Relaxed structures: amorphous Ga20Ge9Se40Te31

A learned potential made each cell by melting and quenching, and DFT then relaxed it at 0 K.

A cell of the glass, with its volume free (Ga20Ge9Se40Te31), relaxed in r2SCAN+rVV10:
100
Lattice="14.5408 0 0 0 14.5408 0 0 0 14.5408" pbc="T T T"
Ga 13.882 12.607 0.046
Te 8.972 4.504 0.325
Ga 12.116 9.057 0.334
Se 14.276 10.147 0.337
Te 10.246 14.528 0.266
Se 7.765 14.295 0.452
Se 10.407 10.682 0.937
Se 5.497 3.036 1.038
Ge 4.984 8.717 1.14
Ga 8.601 9.043 1.204
Se 1.659 2.054 1.382
Se 12.624 2.822 1.417
Se 6.699 10.586 1.41
Se 5.91 6.569 1.46
Se 12.391 6.934 1.463
Se 4.514 13.857 1.461
Ge 3.906 1.58 1.946
Se 13.198 13.65 2.044
Ga 10.239 5.996 2.081
Te 2.834 9.366 2.405
Te 10.638 1.739 2.622
Te 0.696 5.647 3.026
Te 7.905 14.337 3.124
Se 9.124 7.836 3.233
Te 0.913 13.729 3.238
Ga 6.979 6.705 3.592
Ga 7.19 11.485 3.639
Te 3.339 5.222 3.677
Ga 5.27 14.215 3.694
Te 10.393 4.332 4.19
Se 4.105 1.626 4.321
Ga 3.453 7.763 4.344
Te 0.764 11.329 4.499
Te 7.575 4.393 4.744
Se 5.769 8.335 4.984
Se 12.666 8.111 5.147
Te 5.095 12.062 5.169
Ge 0.031 6.638 5.326
Te 8.968 10.802 5.344
Se 0.144 2.927 5.426
Se 12.625 0.003 5.47
Te 12.792 12.046 5.86
Te 8.51 0.251 6.172
Te 1.91 8.078 6.415
Te 4.766 4.718 6.528
Ga 7.372 12.499 6.563
Se 1.81 14.472 6.782
Ge 14.326 1.08 6.877
Te 13.522 4.763 6.862
Se 8.48 6.913 7.01
Ga 5.984 7.012 7.026
Te 12.015 7.588 7.559
Ga 8.047 2.056 8.002
Se 10.109 3.252 8.05
Se 3.18 11.209 8.294
Ga 1.411 12.764 8.367
Te 13.396 11.945 8.544
Ga 8.734 5.056 8.677
Se 6.811 11.701 8.784
Se 4.829 0.429 8.893
Se 13.142 1.26 8.891
Te 6.297 3.877 8.851
Ge 8.413 8.139 9.14
Te 13.966 8.86 9.105
Se 10.009 10 9.089
Te 5.759 8.303 9.312
Se 2.052 3.134 9.435
Ga 4.616 12.673 9.514
Se 10.061 13.814 9.721
Te 3.133 6.682 9.962
Ge 8.852 11.792 10.098
Te 7.798 0.493 10.236
Ga 3.086 1.226 10.32
Ga 0.017 2.531 10.435
Se 9.467 6.487 10.458
Se 1.281 14.011 10.511
Te 12.687 4.471 10.683
Te 0.429 6.681 10.67
Se 1.12 10.297 11.354
Te 8.436 2.784 11.891
Ge 2.188 12.335 11.946
Se 4.528 12.283 11.881
Te 11.151 2.148 12.132
Se 8.183 11.638 12.315
Se 5.873 5.041 12.384
Se 11.79 8.955 12.374
Ge 3.967 6.445 12.474
Ga 13.57 10.615 12.513
Se 12.656 12.813 12.57
Se 3.866 1.38 12.655
Se 14.315 1.932 12.75
Te 4.509 8.925 13.135
Ga 9.703 9.982 13.13
Te 12.928 5.647 13.283
Ga 4.32 3.654 13.597
Se 8.528 7.967 13.674
Ga 1.719 1.025 13.758
Se 2.452 5.175 13.754
Ge 11.363 3.826 14.212
Se 1.755 13.078 14.194

A cell of the glass, with its volume free (Ga20Ge9Se40Te31), relaxed in r2SCAN+rVV10:
100
Lattice="14.506 0 0 0 14.506 0 0 0 14.506" pbc="T T T"
Se 3.267 2.691 0.205
Te 10.826 4.902 0.163
Se 10.054 0.91 0.265
Te 10.392 9.167 0.511
Ga 7.919 1.905 0.603
Ga 4.164 5.043 0.62
Se 8.271 4.389 0.947
Se 1.361 11.771 0.892
Se 2.361 6.559 1.032
Ga 8.975 11.348 1.141
Te 0.107 0.713 1.759
Se 6.457 7.818 1.876
Te 14.417 3.437 1.958
Ga 5.495 10.004 1.95
Se 6.448 0.826 2.082
Ga 4.692 2.377 2.185
Se 10.956 12.493 2.229
Ge 11.823 3.737 2.314
Se 7.037 11.745 2.34
Se 13.077 7.305 2.484
Te 10.53 1.558 2.676
Se 5.154 4.622 2.733
Ge 11.516 10.188 3.153
Se 3.675 11.052 3.191
Se 13.932 10.859 3.871
Se 9.299 7.777 3.979
Se 2.003 7.983 4.111
Te 1.136 14.237 4.118
Ge 14.209 8.428 4.234
Ga 11.499 6.948 4.316
Te 3.418 1.281 4.358
Se 11.32 4.529 4.54
Ge 10.41 13.061 4.529
Se 8.393 14.222 4.746
Te 8.51 3.938 5.162
Ge 4.261 10.765 5.438
Se 12.355 14.047 5.457
Se 10.509 10.877 5.567
Se 14.077 3.024 5.668
Ga 1.943 2.949 5.788
Ga 8.484 6.616 5.864
Se 6.557 10.458 5.919
Ga 12.828 11.717 5.909
Se 2.524 5.283 6.139
Se 12.901 7.856 6.097
Ga 7.22 12.707 6.218
Te 2.623 8.914 6.405
Te 6.088 3.091 6.514
Se 6.175 7.239 6.5
Ga 4.808 5.312 7.081
Te 3.254 12.471 7.138
Te 5.391 14.179 7.392
Ga 9.463 4.262 7.647
Se 10.047 6.549 7.733
Se 2.636 2.222 8.023
Ga 13.568 2.845 7.959
Te 9.247 12.59 8.018
Te 14.098 11.283 8.104
Se 11.124 2.448 8.286
Ga 2.142 4.576 8.528
Te 0.525 0.678 8.752
Te 8.82 9.889 8.786
Te 7.399 3.694 9.14
Se 14.2 4.959 9.103
Te 6.774 7.819 9.282
Se 4.151 5.456 9.397
Te 12.714 13.302 9.521
Te 7.745 14.22 9.733
Te 4.588 9.378 9.959
Te 0.102 8.714 10.573
Te 6.333 11.482 10.596
Ge 10.691 2.527 10.713
Se 4.04 0.813 10.868
Se 11.198 10.483 10.964
Ga 1.617 1.109 11.164
Se 2.358 11.671 11.233
Te 9.316 4.761 11.293
Ge 14.198 4.126 11.435
Te 9.915 0.187 11.507
Ga 4.359 12.926 11.491
Se 1.906 3.454 11.642
Te 2.124 7.267 11.579
Se 12.79 2.244 11.782
Te 12.296 7.655 11.897
Te 13.033 12.169 12.024
Te 8.024 8.142 12.167
Se 6.862 1.974 12.83
Ge 9.63 10.221 12.776
Se 0.48 14.5 12.908
Se 5.35 5.734 13.064
Ga 7.38 4.335 13.177
Ga 4.572 1.264 13.253
Te 13.684 5.804 13.38
Se 8.602 12.217 13.386
Ga 2.088 12.77 13.366
Se 4.47 13.453 13.944
Ge 2.429 8.34 13.99
Se 4.443 9.734 14.009
Ga 6.123 7.915 14.067
Te 0.249 9.722 14.449

A cell of the glass, with its volume free (Ga20Ge9Se40Te31), relaxed in r2SCAN+rVV10:
100
Lattice="14.6208 0 0 0 14.6208 0 0 0 14.6208" pbc="T T T"
Se 13.888 8.851 0.028
Te 4.171 10.856 0.012
Ge 4.094 0.371 0.298
Ga 11.262 2.148 0.401
Se 1.93 6.237 0.722
Ge 5.553 8.848 1.012
Se 5.163 4.16 1.362
Se 7.819 9.387 1.395
Se 2.121 10.499 1.482
Te 5.882 13.294 1.509
Te 2.819 2.096 1.885
Se 12.876 12.541 1.878
Te 0.466 0.324 2.025
Se 12.193 5.612 2.011
Ga 10.832 11.336 1.994
Ga 13.169 7.753 2.1
Ga 2.234 8.224 2.192
Te 6.945 1.004 2.744
Te 10.927 1.37 2.86
Te 8.953 5.603 2.938
Se 4.535 7.915 3
Se 11.486 9.287 3.128
Se 9.18 12.489 3.215
Ga 4.971 5.429 3.365
Ge 7.691 10.68 3.393
Ge 13.335 1.265 3.823
Te 0.327 8.118 3.918
Ge 9.813 7.814 4.03
Te 5.337 11.648 3.979
Te 4.927 1.382 4.467
Se 13.866 3.402 4.636
Se 7.014 5.397 4.624
Te 2.839 4.952 4.796
Se 8.331 9.233 5.217
Te 2.055 11.88 5.254
Te 10.145 2.905 5.811
Te 11.533 6.751 5.816
Te 12.921 14.098 5.75
Te 9.114 0.466 6.345
Te 5.234 9.497 6.26
Te 2.471 9.386 6.389
Ga 14.311 2.763 6.877
Te 6.42 0.961 6.961
Te 12.708 8.988 7.011
Se 1.665 1.401 7.111
Te 3.721 6.246 7.1
Te 6.322 3.75 7.339
Te 3.353 13.207 7.375
Se 12.688 1.023 7.828
Ga 9.94 6.036 7.87
Se 10.737 10.241 7.943
Se 7.776 6.992 8.005
Ge 5.144 11.419 8.061
Se 10.541 3.779 8.239
Te 14.07 4.885 8.414
Se 7.417 12.161 8.432
Ga 0.29 0.386 8.756
Te 2.169 4.604 8.834
Te 14.554 12.341 9.017
Se 5.106 3.206 9.529
Se 10.887 6.814 10.056
Se 4.885 7.141 10.097
Ge 10.703 9.218 10.092
Te 10.307 13.026 10.107
Te 4.482 14.523 10.098
Se 4.755 10.496 10.222
Ga 8.343 6.931 10.315
Ge 6.928 11.33 10.615
Se 1.573 11.731 10.84
Ga 12.59 12.302 10.85
Se 1.007 1.251 10.931
Se 8.035 1.512 10.909
Ge 5.621 5.048 10.905
Ga 2.774 6.288 10.923
Se 11.866 2.026 10.975
Se 12.68 9.803 11.307
Te 8.467 9.354 11.518
Ga 2.456 13.904 11.51
Ga 10.078 0.544 11.593
Se 1.289 7.935 11.617
Se 7.793 5.128 11.749
Ga 6.405 0.083 11.86
Ga 13.581 1.045 12.231
Se 3.697 4.486 12.398
Se 7.055 12.515 12.653
Te 13.416 4.909 12.764
Se 13.66 13.275 12.824
Ga 0.385 6.907 13.549
Se 10.171 7.47 13.646
Ga 11.754 9.188 13.591
Se 5.663 1.548 13.659
Se 5.809 7.354 13.853
Se 2.408 13.673 13.922
Se 10.175 0.145 14.051
Se 10.401 11.112 14.19
Se 9.771 3.797 14.294
Ga 11.351 5.549 14.392
Ga 11.859 13.076 14.406
Te 13.94 2.563 14.474
Ga 4.183 5.733 14.467

A cell of the glass, with its volume free (Ga20Ge9Se40Te31), relaxed in r2SCAN+rVV10:
100
Lattice="14.4544 0 0 0 14.4544 0 0 0 14.4544" pbc="T T T"
Se 1.283 4.74 0.043
Te 7.037 11.921 -0.001
Te 12.498 8.556 0.113
Se 1.719 10.549 0.1
Te 13.913 1.365 0.447
Ge 0.685 8.46 0.512
Ga 7.365 9.321 0.626
Te 4.985 8.193 0.772
Te 11.378 12.619 1.31
Se 7.045 4.541 1.945
Ge 11.62 4.274 2.041
Ga 12.1 0.62 2.177
Ga 1.59 5.592 2.218
Se 1.744 13.435 2.258
Ga 5.51 6.408 2.512
Ge 1.079 1.364 2.654
Se 10.44 2.34 2.675
Se 1.346 7.878 2.684
Se 8.742 10.066 2.679
Te 4.709 11.333 2.696
Se 4.778 1.246 2.894
Te 10.285 6.442 2.858
Se 13.969 4.201 3.166
Se 3.635 4.908 3.343
Ga 7.14 11.721 3.443
Te 8.408 14.074 3.365
Ge 3.767 13.631 3.484
Te 12.425 8.002 3.692
Ge 7.794 5.271 4.112
Se 13.44 0.78 4.228
Ga 6.501 1.073 4.509
Se 6.533 7.222 4.535
Se 11.043 11.505 5.043
Ga 9.153 9.879 5.105
Te 0.051 12.964 5.124
Ge 13.876 4.637 5.553
Te 0.478 9.949 5.632
Ga 3.146 5.305 5.728
Ga 9.222 13.04 5.679
Te 7.529 3.113 5.851
Se 2.877 9.144 5.854
Se 7.407 11.41 5.908
Te 3.161 13.678 6.017
Se 0.967 6.286 6.093
Se 3.16 2.903 6.177
Ga 11.625 7.697 6.151
Se 11.683 5.219 6.376
Se 5.644 0.058 6.617
Se 9.372 8.14 6.641
Se 14.028 2.748 7.085
Se 9.696 0.356 7.184
Ga 5.343 2.483 7.257
Se 4.734 6.211 7.259
Ga 11.909 11.425 7.326
Se 13.502 13.192 7.48
Te 13.24 9.072 7.759
Ga 1.848 2.831 8.204
Ge 3.257 9.597 8.181
Te 5.889 9.23 8.378
Ga 12.712 4.303 8.475
Se 7.963 5.621 8.457
Se 1.808 0.515 8.752
Se 10.156 11.309 8.954
Se 2.599 11.674 8.967
Ga 3.382 6.133 9.216
Ge 9.99 13.644 9.224
Se 10.742 3.052 9.328
Se 6.463 11.575 9.254
Se 1.954 8.066 9.384
Se 5.427 2.574 9.6
Se 2.051 4.33 9.999
Ga 6.505 4.636 10.033
Ga 9.61 5.195 10.1
Te 13.663 5.848 10.268
Te 11.222 7.223 10.353
Se 12.064 14.011 10.374
Ga 4.444 11.822 10.532
Te 8.059 14.264 10.886
Ge 11.991 1.817 11.016
Ga 5.836 8.43 10.972
Te 1.319 0.568 11.248
Se 4.928 6.195 11.167
Se 14.165 2.615 11.287
Te 8.289 9.182 11.475
Se 4.352 14.041 11.46
Se 8.132 4.428 11.936
Te 1.547 9.936 12.08
Se 4.366 10.035 12.166
Ga 8.468 2.07 12.323
Te 12.837 10.316 12.478
Te 1.633 6.961 13.064
Se 10.837 2.062 13.19
Te 9.386 13.017 13.443
Te 9.013 7.825 13.746
Te 11.581 4.531 13.872
Te 13.428 12.954 13.907
Te 3.655 13.722 13.926
Te 2.89 1.889 14.084
Te 5.305 3.402 14.165
Te 7.053 1.299 14.351

A cell of the glass, with its volume free (Ga20Ge9Se40Te31), relaxed in r2SCAN+rVV10:
100
Lattice="14.4557 0 0 0 14.4557 0 0 0 14.4557" pbc="T T T"
Se 7.709 7.866 0.052
Te 12.768 4.026 0.583
Se 2.035 6.354 0.674
Se 1.511 11.126 0.749
Ge 9.847 0.743 0.827
Ga 9.33 11.453 0.774
Se 4.12 13.988 0.828
Te 13.962 12.648 0.872
Te 11.471 7.038 1.173
Ga 6.343 13.486 1.305
Ge 10.464 3.12 1.397
Se 7.534 1.159 1.629
Se 4.457 3.319 1.69
Se 10.583 13.243 1.87
Ga 3.042 12.354 2.17
Te 1.19 1.939 2.363
Ga 3.614 5.527 2.36
Se 5.474 6.937 2.816
Te 8.727 9.943 2.831
Te 4.941 10.496 2.914
Te 11.496 9.181 3.006
Te 0.228 8.987 3.331
Te 13.231 1.295 3.532
Ge 13.99 13.242 3.546
Se 9.93 3.45 3.656
Te 6.843 12.484 3.804
Se 12.927 5.409 4.081
Te 8.84 5.876 4.067
Se 2.176 4.92 4.158
Te 1.915 12.933 4.447
Ga 0.566 6.63 4.456
Ga 11.13 6.924 4.706
Se 12.456 11.884 4.738
Te 5.053 14.398 5.002
Ga 5.182 7.515 5.096
Te 3.834 9.807 5.296
Te 7.664 8.097 5.946
Te 14.041 9.91 5.891
Se 6.782 3.315 6.187
Se 9.015 14.259 6.334
Te 13.626 3.864 6.357
Ge 6.958 0.985 6.477
Te 2.832 2.029 6.578
Se 4.13 5.974 6.593
Se 0.862 7.489 6.756
Te 11.262 7.286 7.288
Te 12.034 13.891 7.322
Se 10.296 10.844 7.649
Ge 13.55 6.15 7.689
Ga 4.953 3.004 7.757
Se 6.367 11.562 7.793
Ga 8.615 12.528 7.985
Se 14.12 12.608 7.972
Te 7.915 6.554 8.279
Se 2.747 13.371 8.335
Te 10.609 3.544 8.389
Te 1.073 3.065 8.478
Ge 5.341 6.256 8.591
Se 3.367 9.655 8.682
Se 6.295 1.01 8.804
Ga 5.04 13.441 8.778
Te 11.401 1.068 9.54
Se 4.701 4.314 9.74
Se 13.663 9.172 9.737
Se 9.996 9.64 9.657
Ga 2.989 11.653 9.968
Ge 4.533 8.157 10.051
Ga 13.686 11.616 10.136
Te 8.524 3.811 10.237
Te 13.968 5.557 10.173
Ga 6.68 11.292 10.212
Te 0.224 1.116 10.29
Se 8.478 12.937 10.457
Se 6.643 9.057 11.127
Te 2.83 1.085 11.201
Ga 10.304 11.46 11.185
Se 4.906 12.601 11.176
Se 2.633 7.405 11.443
Ga 12.75 7.523 11.433
Se 12.16 12.947 11.358
Ga 0.842 9.157 11.593
Se 1.25 11.559 11.632
Se 10.372 7.014 11.695
Ga 10.083 4.544 12.218
Se 5.742 2.203 12.546
Te 12.361 3.276 12.456
Te 2.024 3.245 12.816
Se 9.385 0.611 12.971
Se 5.412 5.795 13.256
Se 13.95 8.28 13.341
Se 10.726 10.47 13.47
Ga 6.466 9.63 13.613
Ge 3.621 7.269 13.698
Ga 7.706 2.117 13.796
Ge 4.401 3.682 13.844
Ga 9.949 8.183 13.816
Se 7.306 11.997 14
Se 4.138 9.545 14.145
Te 0.664 0.703 14.39
Se 8.815 4.277 14.388

A cell of the glass, with its volume free (Ga20Ge9Se40Te31), relaxed in r2SCAN+rVV10:
100
Lattice="14.4897 0 0 0 14.4897 0 0 0 14.4897" pbc="T T T"
Ga 5.634 10.854 0.042
Te 1.7 2.129 0.394
Se 8.09 3.228 0.527
Ge 1.943 13.99 0.519
Te 11.82 3.315 0.726
Se 1.758 10.161 0.706
Se 13.754 7.51 0.925
Te 7.342 7.28 1.054
Te 12.456 11.488 1.06
Ga 5.917 3.491 1.482
Se 4.921 1.35 1.977
Se 8.365 13.401 2.091
Ga 0.306 11.484 2.277
Te 5.71 9.93 2.429
Se 11.486 1.525 2.627
Se 13.232 4.649 2.588
Te 2.514 4.967 2.61
Se 1.173 13.653 2.702
Te 9.278 5.787 2.936
Ge 0.712 3.032 3.081
Se 9.849 9.922 3.083
Ga 7.847 11.289 3.099
Te 1.448 7.42 3.209
Se 6.015 4.364 3.76
Ge 5.33 2.167 4.142
Se 14.187 10.088 4.128
Se 4.307 13.06 4.134
Ge 9.09 8.038 4.244
Ga 12.05 3.223 4.253
Ga 8.713 13.981 4.325
Se 9.935 4.201 5.074
Se 10.856 0.074 5.195
Se 6.925 8.166 5.223
Te 3.595 10.365 5.297
Se 7.115 1.148 5.435
Se 7.848 11.988 5.531
Se 3.338 2.096 5.557
Se 13.637 6.416 5.606
Te 3.001 7.594 5.613
Ga 5.973 13.486 5.804
Ga 3.006 14.118 5.819
Ge 1.102 10.874 5.903
Te 13.943 2.605 5.991
Se 10.527 8.005 6.223
Te 0.588 13.389 6.205
Ga 10.195 5.698 6.999
Ga 0.759 7.537 7.075
Ga 8.2 8.339 7.215
Se 11.897 11.465 7.291
Ge 10.797 13.544 7.325
Ge 13.596 4.86 7.375
Te 4.504 5.135 7.801
Se 0.353 9.748 7.847
Se 4.519 13.725 7.794
Ga 4.187 1.665 7.936
Se 6.031 3.141 8.318
Se 8.145 6.183 8.343
Se 8.17 10.303 8.53
Se 11.552 4.645 8.624
Te 12.282 0.941 8.657
Te 8.582 13.752 8.718
Se 4.951 8.825 8.879
Ga 10.505 10.393 8.91
Se 2.135 2.29 9.023
Te 0.823 5.798 9.033
Te 9.5 1.782 9.354
Se 11.312 8.181 9.828
Te 13.812 13.489 9.889
Te 4.589 6.584 10.148
Ga 9.198 7.024 10.388
Ga 4.518 10.329 10.734
Te 1.617 0.461 10.792
Se 2.25 11.056 10.834
Se 6.05 12.184 10.831
Te 6.932 1.692 11.165
Te 10.431 11.693 11.259
Ga 7.88 10.818 11.382
Te 13.792 3.12 11.487
Se 7.541 8.371 11.559
Te 9.389 4.842 11.795
Te 3.555 3.995 11.882
Se 13.891 9.604 11.949
Ge 11.576 9.393 11.952
Te 4.342 1.426 12.488
Te 12.733 5.394 12.634
Te 8.316 0.016 12.901
Se 10.477 1.381 13.059
Se 4.483 9.331 13.057
Ga 2.682 11.168 13.149
Se 0.668 13.137 13.197
Te 12.526 14.106 13.499
Ge 7.711 5.207 13.798
Te 0.69 6.173 13.765
Se 10.797 8.24 13.84
Ga 8.488 8.778 13.774
Ga 13.754 1.97 13.855
Se 7.977 11.141 13.941
Te 4.917 5.262 13.983
Se 4.107 12.978 14.102
Ga 13.994 9.68 14.343
